Relaxed surfaces of Ca2NdRuO6 (Pc)

Miller indices refer to the conventional cell with roughly a = 5.6 Å, b = 5.9 Å, c = 9.9 Å, beta = 124.6°. A slab's termination, or an adsorbate's site, needn't be the most stable one. Unless it was free, the lattice is the bulk crystal's, which may come from another functional.

A (010) slab (8 Ca, 4 Nd, 24 O and 4 Ru atoms), relaxed in r2SCAN:
40
Lattice="5.547 0 0 -0.005 8.014 0 0 0 26.8586" pbc="T T F"
O 0.653 2.155 8.131
O 1.175 5.82 8.232
Ca 2.775 2.08 8.78
O 3.413 4.247 8.757
Ca 0.208 0.074 8.933
Ru 2.758 5.98 9.207
O 2.439 7.915 9.247
Nd 0.135 3.95 9.31
O 4.467 6.469 10.052
O 4.587 1.556 10.385
O 2 5.602 10.849
O 1.703 2.45 10.874
Nd 3.01 0.141 11.594
O 5.02 3.887 11.655
Ru 0.104 2.077 11.954
Ca 0.059 6.026 11.978
O 0.724 0.214 12.178
Ca 2.8 3.942 12.376
O 4.075 1.664 13.04
O 3.853 6.634 13.281
O 1.082 2.626 13.578
O 1.3 5.67 13.819
Ca 0.024 7.95 14.483
O 3.495 4.22 14.681
Ca 2.835 2.019 14.882
Ru 2.876 6.084 14.905
O 2.244 7.893 15.204
Nd 0.234 4.147 15.266
O 4.778 1.597 16.008
O 4.474 6.457 15.985
O 1.812 5.562 16.474
O 1.695 2.462 16.807
Nd 2.905 7.955 17.55
O 5.214 3.907 17.613
Ru 5.533 1.972 17.652
Ca 2.979 4.08 17.928
O 0.641 0.239 18.1
Ca -0.001 6.086 18.08
O 3.95 1.811 18.626
O 3.424 6.16 18.729

A (11-3) slab (16 Ca, 8 Nd, 48 O and 8 Ru atoms), relaxed in r2SCAN with the first 32 atoms held:
80
Lattice="8.0624 0 0 0.4262 11.3622 0 0 0 26.4772" pbc="T T F"
O 1.159 3.583 11.205
Ca 1.243 6.237 11.576
Nd 5.125 6.291 11.708
O 1.372 9.954 11.738
Ca 3.316 3.586 11.798
Ru 7.379 3.597 11.827
Ca 3.58 9.301 11.831
Ru 7.581 9.27 11.819
Ca 1.543 0.901 11.92
O 5.745 8.576 11.89
Nd 5.452 0.972 12.068
O 5.516 3.601 12.411
O 7.609 1.842 12.656
O 8.226 7.795 12.927
O 3.037 5.535 12.994
O 4.114 11.107 13.039
O 7.266 10.315 13.438
O 2.687 2.246 13.541
O 7.918 4.499 13.486
O 3.334 8.218 13.831
O 5.405 6.436 14.044
Ca 5.489 9.091 14.416
Nd 1.309 9.144 14.547
O 5.192 1.446 14.577
Ca 7.562 6.439 14.637
O 1.502 0.067 14.729
Ru 3.339 0.762 14.659
Ca 7.4 0.792 14.671
Ru 3.563 6.45 14.666
Ca 5.789 3.755 14.759
Nd 1.635 3.826 14.907
O 1.7 6.454 15.25
O 7.143 4.248 7.966
O 2.754 7.895 7.978
O 7.757 9.975 8.083
O 2.978 2.575 8.177
O 4.99 0.933 8.462
Ca 5.226 3.413 8.757
Ca 7.32 6.304 8.794
Ca 7.126 0.632 8.859
Nd 0.928 3.474 8.931
Ru 3.239 0.925 9.065
O 1.546 5.743 9.109
Ru 3.321 6.568 9.099
O 5.185 7.109 9.073
Ca 5.846 9.366 9.149
Nd 1.52 9.473 9.185
O 1.273 0.787 9.346
O 3.778 10.409 9.662
O 3.999 4.918 10.038
O 6.84 2.563 10.242
O 7.927 8.155 10.26
O 3.039 7.423 10.725
O 6.926 10.765 10.728
O 3.553 1.607 10.769
O 7.148 5.332 10.943
O 3.784 4.742 15.582
O 7.312 8.412 15.716
O 4.434 10.655 15.745
O 7.801 2.65 15.772
O 2.999 1.902 16.223
O 4.115 7.51 16.228
O 6.888 5.116 16.438
O 7.635 11.001 16.819
O 1.562 9.167 17.018
Ca 1.364 0.609 17.333
Nd 5.1 0.697 17.339
O 1.286 4.259 17.319
Ru 7.567 3.457 17.423
Ru 7.695 9.11 17.399
Ca 1.867 6.547 17.538
O 5.678 2.983 17.614
Ca 3.721 9.416 17.564
Ca 3.528 3.774 17.746
Nd 5.654 6.609 17.672
O 5.911 9.162 17.999
O 7.922 7.467 18.285
O 3.274 0.084 18.392
O 8.128 2.125 18.502
O 3.795 5.815 18.536

A (111) slab (16 Ca, 8 Nd, 48 O and 8 Ru atoms), relaxed in r2SCAN with the first 32 atoms held:
80
Lattice="8.0624 0 0 -0.4331 11.3571 0 0 0 27.0114" pbc="T T F"
O 1.066 7.641 11.386
Nd 4.692 4.981 11.942
Ca 0.81 5.113 11.889
O 1.267 1.438 12.09
Ru 3.129 2.022 12.088
Ca 7.129 2.051 12.077
O 4.971 2.644 12.077
Ru 2.902 7.708 12.081
Ca 6.963 7.696 12.111
Ca 1.106 10.446 12.233
Nd 5.015 10.298 12.303
O 4.755 7.786 12.765
O 3.669 0.359 12.983
O 2.587 6.084 13.118
O 7.172 9.705 13.171
O 7.793 3.755 13.441
O 2.251 8.819 13.57
O 2.901 2.849 13.86
O 7.498 6.48 13.912
O 6.85 0.846 14.022
O 5.312 4.788 14.227
Ca 5.056 2.26 14.73
Nd 0.876 2.129 14.783
Ru 7.148 4.856 14.921
O 5.08 9.943 14.93
Ru 6.942 10.527 14.929
Ca 2.879 10.556 14.918
O 0.722 11.149 14.918
Ca 3.147 4.844 14.952
Nd 1.199 7.445 15.144
Ca 5.352 7.594 15.073
O 0.939 4.934 15.606
O 7.102 9.305 7.882
O 7.424 0.855 8.308
O 6.41 6.457 8.445
O 2.53 8.197 8.383
O 4.827 10.586 8.757
Nd 0.449 7.857 9.049
Ca 4.781 8.101 8.968
Ca 2.916 5.126 9.191
O 0.694 5.397 9.222
Ca 2.712 10.326 9.152
Ru 6.664 10.529 9.187
O 5.069 4.21 9.321
Ru 6.856 4.935 9.378
Ca 5.469 1.773 9.458
Nd 1 1.581 9.703
O 0.57 10.58 9.85
O 7.439 3.179 10.118
O 3.304 1.211 10.227
O 6.345 8.969 10.41
O 3.625 6.608 10.609
O 6.658 0.353 10.827
O 2.62 3.723 11.125
O 6.749 5.66 11.089
O 3.205 9.363 11.124
O 6.907 3.192 15.897
O 7.46 8.836 15.891
O 3.4 6.899 15.97
O 3.896 0.837 16.178
O 6.399 5.964 16.419
O 3.847 3.527 16.533
O 6.797 11.343 16.809
O 2.641 9.386 16.875
O 1.474 1.996 17.097
Ca 1.013 10.977 17.284
Nd 4.602 10.818 17.581
O 1.297 7.168 17.673
Ru 3.205 7.64 17.661
Ru 3.368 2.035 17.769
Ca 7.115 7.53 17.771
Ca 7.439 2.204 17.897
O 4.966 8.423 17.905
Ca 1.466 4.763 18.038
Nd 5.259 4.457 18.09
O 5.268 1.943 18.265
O 3.624 6.141 18.64
O 3.085 0.363 18.67
O 7.434 4.299 18.69
O 3.039 3.34 19.025

A (111) slab (16 Ca, 8 Nd, 48 O and 8 Ru atoms), relaxed in r2SCAN with the first 31 atoms held:
80
Lattice="8.0624 0 0 -0.4331 11.3571 0 0 0 26.7529" pbc="T T F"
Nd 4.692 4.981 11.813
Ca 0.81 5.113 11.76
Ca 7.129 2.051 11.948
O 4.971 2.644 11.948
O 1.267 1.438 11.96
Ru 3.129 2.022 11.959
Ru 2.902 7.708 11.952
Ca 6.963 7.696 11.982
Ca 1.106 10.446 12.103
Nd 5.015 10.298 12.174
O 4.755 7.786 12.636
O 3.669 0.359 12.854
O 2.587 6.084 12.988
O 7.172 9.705 13.041
O 7.793 3.755 13.312
O 2.251 8.819 13.441
O 2.901 2.849 13.731
O 7.498 6.48 13.783
O 6.85 0.846 13.892
O 5.312 4.788 14.098
Ca 5.056 2.26 14.601
Nd 0.876 2.129 14.654
Ca 3.147 4.844 14.823
Ru 7.148 4.856 14.792
O 5.08 9.943 14.801
Ru 6.942 10.527 14.799
Ca 2.879 10.556 14.789
O 0.722 11.149 14.788
Ca 5.352 7.594 14.944
Nd 1.199 7.445 15.014
O 0.939 4.934 15.476
O 7.307 1.002 8.21
O 2.905 2.71 8.194
O 2.497 8.387 8.206
O 6.528 6.632 8.37
O 4.953 10.398 8.426
Ca 2.93 4.797 8.889
Ca 2.764 10.464 8.943
Nd 0.555 7.872 9.046
Ca 4.642 8.04 9.031
Ca 5.047 2.105 9.176
O 0.77 5.518 9.171
Ru 6.62 10.797 9.162
O 5.152 4.404 9.305
Ru 6.946 5.05 9.293
Nd 1.255 1.882 9.361
O 0.536 10.689 9.477
O 7.529 3.315 10.008
O 6.516 9.016 10.124
O 3.349 1.027 10.307
O 3.536 6.576 10.484
O 6.408 0.381 10.634
O 3.258 9.328 10.917
O 2.624 3.687 11.012
O 6.764 5.714 11.017
O 1.059 7.647 11.283
O 6.818 3.242 15.847
O 3.384 6.828 15.787
O 7.478 8.889 15.765
O 4.111 0.856 16.065
O 6.509 6.015 16.265
O 7.155 0.209 16.416
O 3.519 3.588 16.697
O 2.592 9.252 16.725
O 1.491 1.816 17.113
Ca 0.735 10.693 17.367
Ru 3.427 1.773 17.514
O 1.235 7.089 17.517
Ru 3.132 7.513 17.495
O 4.918 8.16 17.614
Nd 4.954 10.507 17.555
Nd 5.45 4.565 17.739
Ca 1.392 4.786 17.744
Ca 7.401 2.059 17.86
Ca 7.159 7.894 17.856
O 5.156 2.13 18.241
O 3.517 5.944 18.45
O 3.24 0.192 18.469
O 6.96 9.987 18.527
O 7.489 4.152 18.574

A (010) slab (12 Ca, 6 Nd, 36 O and 6 Ru atoms), relaxed in r2SCAN with the first 24 atoms held:
60
Lattice="5.547 0 0 -0.005 8.014 0 0 0 32.7095" pbc="T T F"
O 4.037 1.616 13.002
O 3.797 6.594 13.248
O 1.026 2.587 13.611
O 1.261 5.623 13.856
Ca 5.535 0.007 14.538
O 3.494 4.215 14.593
Ca 2.858 2.034 14.857
Ru 2.854 6.054 14.884
O 2.218 7.879 15.17
Nd 0.182 4.069 15.264
O 4.437 6.465 15.951
O 4.665 1.507 16.186
O 1.889 5.514 16.523
O 1.666 2.458 16.759
Nd 2.958 0.062 17.446
O 4.994 3.872 17.539
Ru 0.083 2.047 17.825
Ca 0.082 6.041 17.852
O 0.723 0.208 18.116
Ca 2.759 4.014 18.171
O 4.037 1.616 18.853
O 3.797 6.594 19.099
O 1.026 2.587 19.462
O 1.261 5.623 19.707
O 0.631 2.133 8.132
O 1.153 5.797 8.217
Ca 2.753 2.057 8.767
O 3.387 4.221 8.756
Ca 0.184 0.046 8.925
Ru 2.733 5.955 9.198
O 2.419 7.89 9.226
Nd 0.111 3.934 9.31
O 4.44 6.436 10.055
O 4.57 1.528 10.374
O 1.952 5.573 10.83
O 1.683 2.415 10.878
Nd 2.977 0.108 11.577
O 5.004 3.857 11.651
Ru 0.079 2.042 11.946
Ca 0.033 6.003 12.007
O 0.697 0.186 12.182
Ca 2.775 3.924 12.345
Ca -0.001 7.931 20.365
O 3.468 4.193 20.527
Ca 2.809 1.996 20.702
Ru 2.85 6.049 20.764
Nd 0.201 4.115 21.132
O 2.228 7.864 21.059
O 4.454 6.422 21.832
O 4.728 1.566 21.879
O 1.794 5.535 22.336
O 1.669 2.429 22.654
Nd 2.882 7.94 23.399
Ru 5.508 1.948 23.511
O 5.195 3.883 23.484
Ca 2.955 4.053 23.785
Ca 5.523 6.063 23.942
O 0.616 0.214 23.954
O 3.929 1.79 24.492
O 3.402 6.14 24.578

A (001) slab (8 Ca, 4 Nd, 24 O and 4 Ru atoms), relaxed in r2SCAN with the first 16 atoms held:
40
Lattice="5.5484 0 0 0 5.8537 0 0 0 30.2625" pbc="T T F"
Ru 2.871 1.455 12.306
Ca 0.098 4.426 12.319
O 1.279 0.428 12.738
O 1.906 3.096 12.842
O 3.511 1.167 14.144
Nd 0.201 1.838 14.293
Ca 2.776 4.745 14.345
O 5.014 4.116 14.488
O 1.042 0.182 15.775
O 1.682 3.33 15.899
Ca 2.877 1.427 16.326
Ru 0.101 4.399 16.313
O 4.058 5.426 16.746
O 4.685 2.758 16.849
O 0.741 4.686 18.151
Nd 2.98 4.016 18.3
O 0.993 0.115 7.855
Ca 2.847 1.383 8.16
O 1.659 3.341 8.15
Ru 0.216 4.438 8.48
O 4.59 2.869 8.84
O 4.139 5.507 8.814
Ca 5.52 1.185 10.243
O 0.755 4.74 10.234
Nd 3.023 4.007 10.256
O 2.279 1.701 10.454
O 3.808 5.669 11.816
O 4.463 2.529 11.896
Ca 0.012 1.116 18.319
O 2.265 1.726 18.506
O 3.748 5.601 19.907
O 4.495 2.486 19.988
Ca 0.14 4.457 20.315
Ru 2.805 1.467 20.356
O 1.187 0.485 20.754
O 1.897 3.134 20.846
Ca 3.009 4.783 22.02
Nd 5.476 1.928 22.111
O 3.334 1.184 22.258
O 5.058 4.065 22.488

A (11-3) slab (16 Ca, 8 Nd, 48 O and 8 Ru atoms), relaxed in r2SCAN with the first 32 atoms held:
80
Lattice="8.0654 0 0 0.4251 11.3673 0 0 0 26.476" pbc="T T F"
O 1.16 3.587 11.203
Ca 1.245 6.24 11.575
Nd 5.127 6.296 11.704
O 1.374 9.957 11.739
Ca 3.319 3.589 11.796
Ru 7.385 3.601 11.825
Ca 3.583 9.307 11.831
Ru 7.585 9.276 11.817
Ca 1.547 0.902 11.919
O 5.75 8.582 11.886
Nd 5.458 0.978 12.067
O 5.521 3.601 12.41
O 7.616 1.848 12.658
O 8.227 7.8 12.924
O 3.041 5.537 12.995
O 4.118 11.116 13.037
O 7.273 10.319 13.439
O 2.694 2.249 13.541
O 7.926 4.504 13.482
O 3.336 8.222 13.828
O 5.408 6.443 14.042
Ca 5.494 9.096 14.414
Nd 1.31 9.151 14.543
O 5.198 1.446 14.579
Ca 7.567 6.444 14.635
O 1.508 0.07 14.726
Ru 3.343 0.764 14.657
Ca 7.407 0.796 14.67
Ru 3.568 6.456 14.665
Ca 5.796 3.758 14.758
Nd 1.641 3.833 14.907
O 1.704 6.456 15.249
O 7.147 4.253 7.965
O 2.755 7.9 7.978
O 7.761 9.983 8.083
O 2.98 2.578 8.177
O 4.994 0.938 8.463
Ca 5.23 3.417 8.757
Ca 7.323 6.308 8.794
Ca 7.131 0.635 8.859
Nd 0.93 3.478 8.929
Ru 3.243 0.927 9.064
O 1.548 5.747 9.108
Ru 3.322 6.573 9.098
O 5.187 7.114 9.073
Ca 5.85 9.372 9.15
Nd 1.521 9.481 9.185
O 1.276 0.788 9.346
O 3.781 10.416 9.661
O 4.001 4.922 10.036
O 6.845 2.566 10.241
O 7.931 8.162 10.257
O 3.041 7.428 10.725
O 6.93 10.773 10.728
O 3.557 1.61 10.769
O 7.151 5.336 10.941
O 3.791 4.747 15.582
O 7.318 8.417 15.713
O 4.437 10.661 15.742
O 7.809 2.655 15.768
O 3.004 1.905 16.222
O 4.12 7.516 16.226
O 6.894 5.12 16.436
O 7.641 11.007 16.817
O 1.564 9.173 17.015
Ca 1.37 0.611 17.331
Nd 5.105 0.698 17.334
O 1.291 4.263 17.317
Ru 7.574 3.461 17.42
Ru 7.701 9.115 17.396
Ca 1.87 6.551 17.537
O 5.686 2.985 17.609
Ca 3.725 9.422 17.561
Ca 3.534 3.778 17.743
Nd 5.66 6.613 17.669
O 5.916 9.166 17.995
O 7.928 7.472 18.282
O 3.281 0.085 18.39
O 8.136 2.129 18.498
O 3.8 5.819 18.533
